Relaxed structures from a DFT study of these cases:
- a 2-atom Au cluster on bare TaC(100)
- a single Au adatom on bare TaC(100)
- a 3-atom Au cluster on bare TaC(100)
- a 4-atom Au cluster on bare TaC(100)
- a 5-atom Au cluster on bare TaC(100)
- a 6-atom Au cluster on bare TaC(100)

They can include metastable forms and reference structures, such as a clean host or a free molecule. Learned potentials proposed many of the starting structures, and made any amorphous part.

A slab (Au5C52Ta52), relaxed in PBEsol with the first 52 atoms held:
109
Lattice="11.3545 0 0 0 11.3545 0 0 0 25.2" pbc="T T F"
C 0 0 2
Ta 2.184 0.437 2
C 4.367 0.873 2
Ta 6.551 1.31 2
C 8.734 1.747 2
Ta 10.918 2.184 2
C 1.747 2.62 2
Ta 3.93 3.057 2
C 6.114 3.494 2
Ta 8.298 3.93 2
C 10.481 4.367 2
Ta 1.31 4.804 2
C 3.494 5.24 2
Ta 5.677 5.677 2
C 7.861 6.114 2
Ta 10.044 6.551 2
C 0.873 6.987 2
Ta 3.057 7.424 2
C 5.24 7.861 2
Ta 7.424 8.298 2
C 9.608 8.734 2
Ta 0.437 9.171 2
C 2.62 9.608 2
Ta 4.804 10.044 2
C 6.987 10.481 2
Ta 9.171 10.918 2
Ta 0 0 4.227
C 2.184 0.437 4.227
Ta 4.367 0.873 4.227
C 6.551 1.31 4.227
Ta 8.734 1.747 4.227
C 10.918 2.184 4.227
Ta 1.747 2.62 4.227
C 3.93 3.057 4.227
Ta 6.114 3.494 4.227
C 8.298 3.93 4.227
Ta 10.481 4.367 4.227
C 1.31 4.804 4.227
Ta 3.494 5.24 4.227
C 5.677 5.677 4.227
Ta 7.861 6.114 4.227
C 10.044 6.551 4.227
Ta 0.873 6.987 4.227
C 3.057 7.424 4.227
Ta 5.24 7.861 4.227
C 7.424 8.298 4.227
Ta 9.608 8.734 4.227
C 0.437 9.171 4.227
Ta 2.62 9.608 4.227
C 4.804 10.044 4.227
Ta 6.987 10.481 4.227
C 9.171 10.918 4.227
Ta 2.197 0.437 6.401
Ta 6.551 1.31 6.412
Ta 10.905 2.183 6.401
Ta 3.944 3.052 6.407
Ta 8.293 3.917 6.407
Ta 1.317 4.802 6.398
Ta 5.678 5.664 6.401
Ta 10.043 6.544 6.398
Ta 3.059 7.431 6.398
Ta 7.423 8.311 6.401
Ta 0.43 9.173 6.398
Ta 4.809 10.057 6.407
Ta 9.158 10.923 6.407
C 11.352 0.001 6.458
C 4.368 0.876 6.455
C 8.734 1.744 6.455
C 1.75 2.619 6.458
C 6.117 3.493 6.455
C 10.48 4.365 6.458
C 3.496 5.239 6.458
C 7.86 6.111 6.458
C 0.874 6.987 6.457
C 5.241 7.863 6.458
C 9.606 8.736 6.458
C 2.622 9.609 6.458
C 6.985 10.482 6.454
Ta 1.725 2.623 8.526
Ta 10.499 4.383 8.529
Ta 3.478 5.258 8.529
Ta 7.864 6.136 8.526
Ta 0.874 6.987 8.525
Ta 5.237 7.839 8.526
Ta 9.624 8.717 8.529
Ta 2.603 9.591 8.529
Ta 0.022 11.351 8.526
Ta 4.331 0.867 8.569
C 6.551 1.31 8.555
Ta 8.77 1.752 8.569
Ta 6.108 3.53 8.569
Ta 6.993 10.445 8.569
C 2.171 0.435 8.688
C 10.931 2.185 8.688
C 3.905 3.078 8.733
C 8.318 3.956 8.733
C 1.31 4.809 8.705
C 5.676 5.69 8.688
C 10.05 6.551 8.705
C 3.052 7.423 8.705
C 7.426 8.285 8.688
C 0.437 9.166 8.705
C 4.783 10.018 8.733
C 9.197 10.897 8.734
Au 8.414 0.065 10.781
Au 4.689 2.555 10.78
Au 7.796 3.172 10.78
Au 5.306 10.801 10.781
Au 6.551 1.31 12.151

A slab (Au6C52Ta52), relaxed in r2SCAN+rVV10 with the first 52 atoms held:
110
Lattice="11.3545 0 0 0 11.3545 0 0 0 25.2" pbc="T T F"
C 0 0 2
Ta 2.184 0.437 2
C 4.367 0.873 2
Ta 6.551 1.31 2
C 8.734 1.747 2
Ta 10.918 2.184 2
C 1.747 2.62 2
Ta 3.93 3.057 2
C 6.114 3.494 2
Ta 8.298 3.93 2
C 10.481 4.367 2
Ta 1.31 4.804 2
C 3.494 5.24 2
Ta 5.677 5.677 2
C 7.861 6.114 2
Ta 10.044 6.551 2
C 0.873 6.987 2
Ta 3.057 7.424 2
C 5.24 7.861 2
Ta 7.424 8.298 2
C 9.608 8.734 2
Ta 0.437 9.171 2
C 2.62 9.608 2
Ta 4.804 10.044 2
C 6.987 10.481 2
Ta 9.171 10.918 2
Ta 0 0 4.227
C 2.184 0.437 4.227
Ta 4.367 0.873 4.227
C 6.551 1.31 4.227
Ta 8.734 1.747 4.227
C 10.918 2.184 4.227
Ta 1.747 2.62 4.227
C 3.93 3.057 4.227
Ta 6.114 3.494 4.227
C 8.298 3.93 4.227
Ta 10.481 4.367 4.227
C 1.31 4.804 4.227
Ta 3.494 5.24 4.227
C 5.677 5.677 4.227
Ta 7.861 6.114 4.227
C 10.044 6.551 4.227
Ta 0.873 6.987 4.227
C 3.057 7.424 4.227
Ta 5.24 7.861 4.227
C 7.424 8.298 4.227
Ta 9.608 8.734 4.227
C 0.437 9.171 4.227
Ta 2.62 9.608 4.227
C 4.804 10.044 4.227
Ta 6.987 10.481 4.227
C 9.171 10.918 4.227
Ta 2.201 0.467 6.426
Ta 6.531 1.321 6.404
Ta 10.94 2.188 6.406
Ta 3.936 3.072 6.429
Ta 8.276 3.942 6.406
Ta 1.332 4.792 6.406
Ta 5.671 5.662 6.429
Ta 10.022 6.546 6.406
Ta 3.077 7.413 6.404
Ta 7.407 8.267 6.426
Ta 0.438 9.181 6.4
Ta 4.804 10.044 6.418
Ta 9.17 10.908 6.4
C 0.006 0.006 6.48
C 4.369 0.876 6.494
C 8.735 1.748 6.469
C 1.753 2.627 6.496
C 6.113 3.491 6.489
C 10.481 4.367 6.468
C 3.495 5.243 6.489
C 7.855 6.107 6.496
C 0.873 6.986 6.469
C 5.239 7.858 6.494
C 9.602 8.728 6.48
C 2.621 9.615 6.479
C 6.987 10.474 6.479
Ta 8.742 1.744 8.537
Ta 10.481 4.367 8.54
Ta 0.866 6.99 8.537
Ta 11.344 0.002 8.554
Ta 4.404 0.861 8.633
Ta 1.729 2.653 8.638
C 3.945 3.08 8.588
C 5.662 5.654 8.588
Ta 7.878 6.082 8.638
Ta 5.204 7.873 8.633
Ta 9.618 8.733 8.553
Ta 2.608 9.605 8.551
Ta 7 10.483 8.551
C 2.162 0.413 8.709
C 6.58 1.288 8.681
C 10.918 2.188 8.725
Ta 6.127 3.479 8.687
C 8.328 3.91 8.678
C 1.28 4.824 8.677
Ta 3.48 5.255 8.687
C 10.044 6.547 8.725
C 3.028 7.446 8.681
C 7.445 8.321 8.709
C 0.435 9.174 8.729
C 4.804 10.044 8.732
C 9.173 10.914 8.729
Au 2.776 1.313 10.908
Au 6.829 7.414 10.911
Au 5.262 2.445 11.148
Au 2.866 4.045 11.141
Au 6.738 4.683 11.143
Au 4.343 6.282 11.149

A slab (Au6C52Ta52), relaxed in r2SCAN+rVV10 with the first 52 atoms held:
110
Lattice="11.3545 0 0 0 11.3545 0 0 0 25.2" pbc="T T F"
C 0 0 2
Ta 2.184 0.437 2
C 4.367 0.873 2
Ta 6.551 1.31 2
C 8.734 1.747 2
Ta 10.918 2.184 2
C 1.747 2.62 2
Ta 3.93 3.057 2
C 6.114 3.494 2
Ta 8.298 3.93 2
C 10.481 4.367 2
Ta 1.31 4.804 2
C 3.494 5.24 2
Ta 5.677 5.677 2
C 7.861 6.114 2
Ta 10.044 6.551 2
C 0.873 6.987 2
Ta 3.057 7.424 2
C 5.24 7.861 2
Ta 7.424 8.298 2
C 9.608 8.734 2
Ta 0.437 9.171 2
C 2.62 9.608 2
Ta 4.804 10.044 2
C 6.987 10.481 2
Ta 9.171 10.918 2
Ta 0 0 4.227
C 2.184 0.437 4.227
Ta 4.367 0.873 4.227
C 6.551 1.31 4.227
Ta 8.734 1.747 4.227
C 10.918 2.184 4.227
Ta 1.747 2.62 4.227
C 3.93 3.057 4.227
Ta 6.114 3.494 4.227
C 8.298 3.93 4.227
Ta 10.481 4.367 4.227
C 1.31 4.804 4.227
Ta 3.494 5.24 4.227
C 5.677 5.677 4.227
Ta 7.861 6.114 4.227
C 10.044 6.551 4.227
Ta 0.873 6.987 4.227
C 3.057 7.424 4.227
Ta 5.24 7.861 4.227
C 7.424 8.298 4.227
Ta 9.608 8.734 4.227
C 0.437 9.171 4.227
Ta 2.62 9.608 4.227
C 4.804 10.044 4.227
Ta 6.987 10.481 4.227
C 9.171 10.918 4.227
Ta 2.163 0.448 6.404
Ta 6.572 1.315 6.405
Ta 10.924 2.199 6.429
Ta 3.909 3.07 6.406
Ta 8.319 3.917 6.407
Ta 1.304 4.789 6.429
Ta 5.655 5.672 6.405
Ta 10.064 6.54 6.404
Ta 3.039 7.393 6.426
Ta 7.426 8.308 6.398
Ta 0.437 9.171 6.418
Ta 4.802 10.034 6.399
Ta 9.189 10.949 6.426
C 0.003 0.003 6.494
C 4.367 0.874 6.469
C 8.74 1.753 6.497
C 1.746 2.618 6.49
C 6.114 3.494 6.468
C 10.482 4.37 6.49
C 3.488 5.234 6.497
C 7.861 6.113 6.469
C 0.871 6.985 6.494
C 5.235 7.854 6.48
C 9.608 8.742 6.478
C 2.62 9.6 6.478
C 6.993 10.487 6.48
Ta 4.374 0.87 8.537
Ta 6.114 3.494 8.539
Ta 7.854 6.117 8.537
Ta 8.716 1.775 8.638
C 10.934 2.206 8.589
C 1.294 4.781 8.589
Ta 3.512 5.212 8.638
Ta 0.833 6.999 8.633
Ta 5.253 7.859 8.553
Ta 9.594 8.735 8.55
Ta 2.634 9.607 8.55
Ta 6.975 10.483 8.553
Ta 0.04 11.343 8.633
C 2.212 0.414 8.68
C 6.552 1.314 8.725
Ta 1.761 2.608 8.688
C 3.961 3.037 8.677
C 8.267 3.951 8.677
Ta 10.467 4.38 8.688
C 5.676 5.673 8.725
C 10.015 6.573 8.68
C 3.079 7.447 8.709
C 7.422 8.301 8.729
C 0.437 9.171 8.731
C 4.806 10.041 8.729
C 9.149 10.895 8.709
Au 9.777 0.439 10.911
Au 2.454 6.551 10.909
Au 9.87 3.172 11.14
Au 2.361 3.818 11.139
Au 0.911 1.562 11.153
Au 11.32 5.429 11.153

A slab (Au6C52Ta52), relaxed in r2SCAN+rVV10 with the first 52 atoms held:
110
Lattice="11.3545 0 0 0 11.3545 0 0 0 25.2" pbc="T T F"
C 0 0 2
Ta 2.184 0.437 2
C 4.367 0.873 2
Ta 6.551 1.31 2
C 8.734 1.747 2
Ta 10.918 2.184 2
C 1.747 2.62 2
Ta 3.93 3.057 2
C 6.114 3.494 2
Ta 8.298 3.93 2
C 10.481 4.367 2
Ta 1.31 4.804 2
C 3.494 5.24 2
Ta 5.677 5.677 2
C 7.861 6.114 2
Ta 10.044 6.551 2
C 0.873 6.987 2
Ta 3.057 7.424 2
C 5.24 7.861 2
Ta 7.424 8.298 2
C 9.608 8.734 2
Ta 0.437 9.171 2
C 2.62 9.608 2
Ta 4.804 10.044 2
C 6.987 10.481 2
Ta 9.171 10.918 2
Ta 0 0 4.227
C 2.184 0.437 4.227
Ta 4.367 0.873 4.227
C 6.551 1.31 4.227
Ta 8.734 1.747 4.227
C 10.918 2.184 4.227
Ta 1.747 2.62 4.227
C 3.93 3.057 4.227
Ta 6.114 3.494 4.227
C 8.298 3.93 4.227
Ta 10.481 4.367 4.227
C 1.31 4.804 4.227
Ta 3.494 5.24 4.227
C 5.677 5.677 4.227
Ta 7.861 6.114 4.227
C 10.044 6.551 4.227
Ta 0.873 6.987 4.227
C 3.057 7.424 4.227
Ta 5.24 7.861 4.227
C 7.424 8.298 4.227
Ta 9.608 8.734 4.227
C 0.437 9.171 4.227
Ta 2.62 9.608 4.227
C 4.804 10.044 4.227
Ta 6.987 10.481 4.227
C 9.171 10.918 4.227
Ta 2.182 0.434 6.396
Ta 6.559 1.313 6.414
Ta 10.906 2.167 6.405
Ta 3.936 3.043 6.41
Ta 8.287 3.92 6.406
Ta 1.311 4.804 6.394
Ta 5.679 5.676 6.4
Ta 10.037 6.557 6.397
Ta 3.068 7.426 6.4
Ta 7.435 8.302 6.425
Ta 0.425 9.172 6.407
Ta 4.806 10.061 6.422
C 6.99 10.486 6.437
Ta 9.17 10.921 6.416
C 4.367 0.875 6.496
C 8.736 1.747 6.466
C 1.742 2.618 6.474
C 6.111 3.49 6.505
C 10.479 4.363 6.477
C 3.495 5.237 6.474
C 7.858 6.113 6.496
C 0.874 6.986 6.471
C 5.244 7.866 6.504
C 9.608 8.734 6.497
C 2.621 9.606 6.492
C 11.352 11.35 6.506
Ta 1.728 2.628 8.547
Ta 10.484 4.375 8.548
Ta 3.486 5.231 8.545
Ta 0.889 6.974 8.543
Ta 7.029 10.542 8.514
Ta 0.013 -0.001 8.609
Ta 4.308 0.904 8.632
C 6.581 1.295 8.641
Ta 8.762 1.791 8.623
Ta 6.103 3.502 8.609
Ta 7.861 6.081 8.577
Ta 5.219 7.827 8.604
C 7.422 8.269 8.64
Ta 9.662 8.693 8.635
Ta 2.592 9.593 8.57
C 4.774 10.042 8.64
C 9.144 10.935 8.64
C 2.177 0.441 8.741
C 10.932 2.189 8.711
C 3.91 3.073 8.697
C 8.301 3.941 8.724
C 1.309 4.8 8.723
C 5.672 5.67 8.737
C 10.051 6.545 8.731
C 3.049 7.42 8.729
C 0.452 9.155 8.706
Au 5.089 10.116 10.749
Au 7.461 8.573 10.751
Au 5.948 1.5 10.857
Au 9.604 10.459 10.855
Au 8.696 1.7 11.372
Au 7.22 10.806 12.232

A slab (Au6C52Ta52), relaxed in RPBE with the first 52 atoms held:
110
Lattice="11.3545 0 0 0 11.3545 0 0 0 25.2" pbc="T T F"
C 0 0 2
Ta 2.184 0.437 2
C 4.367 0.873 2
Ta 6.551 1.31 2
C 8.734 1.747 2
Ta 10.918 2.184 2
C 1.747 2.62 2
Ta 3.93 3.057 2
C 6.114 3.494 2
Ta 8.298 3.93 2
C 10.481 4.367 2
Ta 1.31 4.804 2
C 3.494 5.24 2
Ta 5.677 5.677 2
C 7.861 6.114 2
Ta 10.044 6.551 2
C 0.873 6.987 2
Ta 3.057 7.424 2
C 5.24 7.861 2
Ta 7.424 8.298 2
C 9.608 8.734 2
Ta 0.437 9.171 2
C 2.62 9.608 2
Ta 4.804 10.044 2
C 6.987 10.481 2
Ta 9.171 10.918 2
Ta 0 0 4.227
C 2.184 0.437 4.227
Ta 4.367 0.873 4.227
C 6.551 1.31 4.227
Ta 8.734 1.747 4.227
C 10.918 2.184 4.227
Ta 1.747 2.62 4.227
C 3.93 3.057 4.227
Ta 6.114 3.494 4.227
C 8.298 3.93 4.227
Ta 10.481 4.367 4.227
C 1.31 4.804 4.227
Ta 3.494 5.24 4.227
C 5.677 5.677 4.227
Ta 7.861 6.114 4.227
C 10.044 6.551 4.227
Ta 0.873 6.987 4.227
C 3.057 7.424 4.227
Ta 5.24 7.861 4.227
C 7.424 8.298 4.227
Ta 9.608 8.734 4.227
C 0.437 9.171 4.227
Ta 2.62 9.608 4.227
C 4.804 10.044 4.227
Ta 6.987 10.481 4.227
C 9.171 10.918 4.227
Ta 6.531 1.322 6.441
Ta 10.937 2.188 6.439
Ta 8.276 3.941 6.443
Ta 1.332 4.793 6.443
Ta 10.025 6.546 6.439
Ta 3.076 7.412 6.441
Ta 0.439 9.178 6.431
Ta 9.169 10.911 6.431
C 0.005 0.005 6.503
Ta 2.199 0.462 6.456
C 4.368 0.876 6.521
C 8.734 1.748 6.494
C 1.753 2.625 6.524
Ta 3.937 3.071 6.468
C 6.112 3.492 6.522
C 10.481 4.367 6.493
C 3.496 5.242 6.522
Ta 5.671 5.663 6.468
C 7.855 6.109 6.524
C 0.873 6.986 6.494
C 5.24 7.858 6.521
Ta 7.409 8.272 6.456
C 9.603 8.73 6.503
C 2.621 9.612 6.501
Ta 4.804 10.044 6.454
C 6.987 10.476 6.501
Ta 11.344 0.001 8.605
Ta 8.741 1.742 8.59
Ta 10.481 4.367 8.591
Ta 0.866 6.992 8.59
Ta 9.618 8.734 8.605
Ta 2.611 9.607 8.601
Ta 6.997 10.481 8.601
Ta 4.391 0.863 8.69
C 6.577 1.289 8.747
Ta 1.733 2.64 8.696
C 3.942 3.075 8.67
C 8.326 3.912 8.743
C 1.282 4.822 8.743
C 5.665 5.659 8.669
Ta 7.875 6.094 8.696
C 3.031 7.445 8.747
Ta 5.217 7.871 8.69
C 2.164 0.416 8.772
C 10.916 2.187 8.792
Ta 6.127 3.48 8.756
Ta 3.48 5.254 8.756
C 10.046 6.548 8.792
C 7.443 8.319 8.771
C 0.435 9.174 8.795
C 4.804 10.044 8.798
C 9.172 10.915 8.795
Au 2.758 1.291 11.098
Au 6.847 7.438 11.1
Au 5.308 2.397 11.313
Au 2.8 4.071 11.307
Au 6.804 4.659 11.308
Au 4.297 6.332 11.314

A slab (Au6C52Ta52), relaxed in PBEsol with the first 52 atoms held:
110
Lattice="11.3545 0 0 0 11.3545 0 0 0 25.2" pbc="T T F"
C 0 0 2
Ta 2.184 0.437 2
C 4.367 0.873 2
Ta 6.551 1.31 2
C 8.734 1.747 2
Ta 10.918 2.184 2
C 1.747 2.62 2
Ta 3.93 3.057 2
C 6.114 3.494 2
Ta 8.298 3.93 2
C 10.481 4.367 2
Ta 1.31 4.804 2
C 3.494 5.24 2
Ta 5.677 5.677 2
C 7.861 6.114 2
Ta 10.044 6.551 2
C 0.873 6.987 2
Ta 3.057 7.424 2
C 5.24 7.861 2
Ta 7.424 8.298 2
C 9.608 8.734 2
Ta 0.437 9.171 2
C 2.62 9.608 2
Ta 4.804 10.044 2
C 6.987 10.481 2
Ta 9.171 10.918 2
Ta 0 0 4.227
C 2.184 0.437 4.227
Ta 4.367 0.873 4.227
C 6.551 1.31 4.227
Ta 8.734 1.747 4.227
C 10.918 2.184 4.227
Ta 1.747 2.62 4.227
C 3.93 3.057 4.227
Ta 6.114 3.494 4.227
C 8.298 3.93 4.227
Ta 10.481 4.367 4.227
C 1.31 4.804 4.227
Ta 3.494 5.24 4.227
C 5.677 5.677 4.227
Ta 7.861 6.114 4.227
C 10.044 6.551 4.227
Ta 0.873 6.987 4.227
C 3.057 7.424 4.227
Ta 5.24 7.861 4.227
C 7.424 8.298 4.227
Ta 9.608 8.734 4.227
C 0.437 9.171 4.227
Ta 2.62 9.608 4.227
C 4.804 10.044 4.227
Ta 6.987 10.481 4.227
C 9.171 10.918 4.227
Ta 2.2 0.466 6.421
Ta 6.534 1.319 6.396
Ta 10.939 2.188 6.396
Ta 3.935 3.07 6.413
Ta 8.278 3.94 6.397
Ta 1.33 4.795 6.397
Ta 5.672 5.664 6.412
Ta 10.023 6.546 6.396
Ta 3.074 7.415 6.396
Ta 7.407 8.268 6.42
Ta 0.438 9.18 6.391
Ta 4.804 10.044 6.406
Ta 9.17 10.909 6.391
C 0.006 0.006 6.463
C 4.37 0.876 6.473
C 8.736 1.747 6.452
C 1.752 2.628 6.475
C 6.112 3.491 6.467
C 10.481 4.367 6.45
C 3.496 5.243 6.467
C 7.855 6.107 6.474
C 0.872 6.987 6.452
C 5.238 7.859 6.473
C 9.602 8.728 6.463
C 2.62 9.615 6.462
C 6.987 10.473 6.461
Ta 11.343 0.001 8.53
Ta 8.743 1.743 8.515
Ta 10.481 4.367 8.515
Ta 0.865 6.991 8.515
Ta 9.619 8.733 8.53
Ta 2.607 9.606 8.528
Ta 7 10.482 8.528
Ta 4.409 0.859 8.598
Ta 1.725 2.655 8.602
C 3.945 3.079 8.573
Ta 6.13 3.478 8.639
Ta 3.478 5.257 8.64
C 5.663 5.655 8.573
Ta 7.883 6.08 8.602
Ta 5.199 7.875 8.598
C 2.163 0.414 8.711
C 6.581 1.286 8.672
C 10.916 2.187 8.695
C 8.33 3.909 8.667
C 1.278 4.825 8.667
C 10.046 6.547 8.695
C 3.027 7.448 8.672
C 7.445 8.32 8.711
C 0.433 9.174 8.701
C 4.804 10.044 8.7
C 9.174 10.915 8.701
Au 2.761 1.292 10.827
Au 6.845 7.438 10.829
Au 5.233 2.46 11.075
Au 2.893 4.024 11.068
Au 6.712 4.707 11.069
Au 4.373 6.27 11.075

A slab (Au6C52Ta52), relaxed in RPBE with the first 52 atoms held:
110
Lattice="11.3545 0 0 0 11.3545 0 0 0 25.2" pbc="T T F"
C 0 0 2
Ta 2.184 0.437 2
C 4.367 0.873 2
Ta 6.551 1.31 2
C 8.734 1.747 2
Ta 10.918 2.184 2
C 1.747 2.62 2
Ta 3.93 3.057 2
C 6.114 3.494 2
Ta 8.298 3.93 2
C 10.481 4.367 2
Ta 1.31 4.804 2
C 3.494 5.24 2
Ta 5.677 5.677 2
C 7.861 6.114 2
Ta 10.044 6.551 2
C 0.873 6.987 2
Ta 3.057 7.424 2
C 5.24 7.861 2
Ta 7.424 8.298 2
C 9.608 8.734 2
Ta 0.437 9.171 2
C 2.62 9.608 2
Ta 4.804 10.044 2
C 6.987 10.481 2
Ta 9.171 10.918 2
Ta 0 0 4.227
C 2.184 0.437 4.227
Ta 4.367 0.873 4.227
C 6.551 1.31 4.227
Ta 8.734 1.747 4.227
C 10.918 2.184 4.227
Ta 1.747 2.62 4.227
C 3.93 3.057 4.227
Ta 6.114 3.494 4.227
C 8.298 3.93 4.227
Ta 10.481 4.367 4.227
C 1.31 4.804 4.227
Ta 3.494 5.24 4.227
C 5.677 5.677 4.227
Ta 7.861 6.114 4.227
C 10.044 6.551 4.227
Ta 0.873 6.987 4.227
C 3.057 7.424 4.227
Ta 5.24 7.861 4.227
C 7.424 8.298 4.227
Ta 9.608 8.734 4.227
C 0.437 9.171 4.227
Ta 2.62 9.608 4.227
C 4.804 10.044 4.227
Ta 6.987 10.481 4.227
C 9.171 10.918 4.227
Ta 2.183 0.434 6.432
Ta 6.558 1.311 6.447
Ta 10.907 2.17 6.442
Ta 3.935 3.044 6.445
Ta 8.289 3.92 6.441
Ta 1.309 4.803 6.427
Ta 5.681 5.676 6.435
Ta 10.037 6.558 6.434
Ta 3.066 7.426 6.435
Ta 0.427 9.172 6.442
Ta 9.168 10.92 6.448
C 4.368 0.875 6.523
C 8.735 1.747 6.5
C 1.743 2.618 6.499
C 6.112 3.491 6.53
C 10.479 4.364 6.5
C 3.494 5.237 6.498
C 7.859 6.114 6.524
C 0.873 6.986 6.496
C 5.244 7.864 6.53
Ta 7.432 8.302 6.455
C 9.607 8.735 6.523
C 2.621 9.607 6.52
Ta 4.806 10.057 6.453
C 6.99 10.485 6.471
C 11.352 11.351 6.53
Ta 1.732 2.624 8.6
Ta 10.485 4.373 8.6
Ta 3.486 5.232 8.598
Ta 7.862 6.086 8.636
Ta 0.885 6.976 8.597
Ta 2.597 9.598 8.629
Ta 7.02 10.53 8.581
Ta 4.327 0.903 8.692
C 6.575 1.298 8.713
Ta 8.754 1.778 8.69
Ta 6.105 3.497 8.663
Ta 5.219 7.829 8.662
C 7.423 8.281 8.716
Ta 9.652 8.709 8.694
C 4.786 10.045 8.716
C 9.15 10.932 8.712
Ta 0.005 11.352 8.663
C 2.177 0.442 8.808
C 10.93 2.189 8.777
C 3.911 3.073 8.762
C 8.3 3.942 8.79
C 1.309 4.801 8.792
C 5.671 5.67 8.804
C 10.051 6.545 8.797
C 3.049 7.42 8.795
C 0.454 9.157 8.771
Au 7.434 8.487 10.888
Au 5.013 10.069 10.887
Au 5.837 1.528 11.059
Au 9.673 10.353 11.062
Au 8.697 1.683 11.517
Au 7.183 10.756 12.412

A slab (Au6C52Ta52), relaxed in PBEsol with the first 52 atoms held:
110
Lattice="11.3545 0 0 0 11.3545 0 0 0 25.2" pbc="T T F"
C 0 0 2
Ta 2.184 0.437 2
C 4.367 0.873 2
Ta 6.551 1.31 2
C 8.734 1.747 2
Ta 10.918 2.184 2
C 1.747 2.62 2
Ta 3.93 3.057 2
C 6.114 3.494 2
Ta 8.298 3.93 2
C 10.481 4.367 2
Ta 1.31 4.804 2
C 3.494 5.24 2
Ta 5.677 5.677 2
C 7.861 6.114 2
Ta 10.044 6.551 2
C 0.873 6.987 2
Ta 3.057 7.424 2
C 5.24 7.861 2
Ta 7.424 8.298 2
C 9.608 8.734 2
Ta 0.437 9.171 2
C 2.62 9.608 2
Ta 4.804 10.044 2
C 6.987 10.481 2
Ta 9.171 10.918 2
Ta 0 0 4.227
C 2.184 0.437 4.227
Ta 4.367 0.873 4.227
C 6.551 1.31 4.227
Ta 8.734 1.747 4.227
C 10.918 2.184 4.227
Ta 1.747 2.62 4.227
C 3.93 3.057 4.227
Ta 6.114 3.494 4.227
C 8.298 3.93 4.227
Ta 10.481 4.367 4.227
C 1.31 4.804 4.227
Ta 3.494 5.24 4.227
C 5.677 5.677 4.227
Ta 7.861 6.114 4.227
C 10.044 6.551 4.227
Ta 0.873 6.987 4.227
C 3.057 7.424 4.227
Ta 5.24 7.861 4.227
C 7.424 8.298 4.227
Ta 9.608 8.734 4.227
C 0.437 9.171 4.227
Ta 2.62 9.608 4.227
C 4.804 10.044 4.227
Ta 6.987 10.481 4.227
C 9.171 10.918 4.227
Ta 2.181 0.434 6.386
Ta 6.559 1.313 6.406
Ta 10.907 2.168 6.398
Ta 3.935 3.046 6.401
Ta 8.288 3.92 6.398
Ta 1.311 4.805 6.385
Ta 5.679 5.677 6.391
Ta 10.038 6.554 6.388
Ta 3.067 7.425 6.392
Ta 7.432 8.301 6.415
Ta 0.428 9.171 6.398
Ta 4.805 10.059 6.413
C 6.991 10.487 6.422
Ta 9.17 10.921 6.406
C 4.366 0.876 6.473
C 8.736 1.748 6.451
C 1.742 2.619 6.456
C 6.111 3.492 6.484
C 10.479 4.363 6.458
C 3.495 5.237 6.456
C 7.858 6.113 6.476
C 0.874 6.986 6.454
C 5.243 7.865 6.483
C 9.608 8.733 6.474
C 2.621 9.606 6.473
C 11.352 11.35 6.484
Ta 1.73 2.629 8.522
Ta 10.487 4.377 8.524
Ta 3.485 5.231 8.522
Ta 0.888 6.974 8.52
Ta 2.592 9.593 8.547
Ta 7.023 10.535 8.493
Ta 0.016 0.001 8.579
Ta 4.305 0.902 8.595
C 6.577 1.301 8.628
Ta 8.766 1.795 8.596
Ta 6.103 3.507 8.579
Ta 7.863 6.081 8.553
Ta 5.217 7.825 8.578
C 7.421 8.267 8.618
Ta 9.66 8.689 8.596
C 4.773 10.041 8.618
C 9.151 10.933 8.627
C 2.176 0.442 8.712
C 10.933 2.19 8.69
C 3.912 3.072 8.678
C 8.302 3.943 8.702
C 1.31 4.801 8.697
C 5.672 5.67 8.711
C 10.052 6.543 8.705
C 3.048 7.42 8.705
C 0.45 9.156 8.686
Au 7.445 8.576 10.702
Au 5.083 10.117 10.702
Au 6.02 1.451 10.771
Au 9.526 10.5 10.77
Au 8.695 1.698 11.363
Au 7.204 10.787 12.217
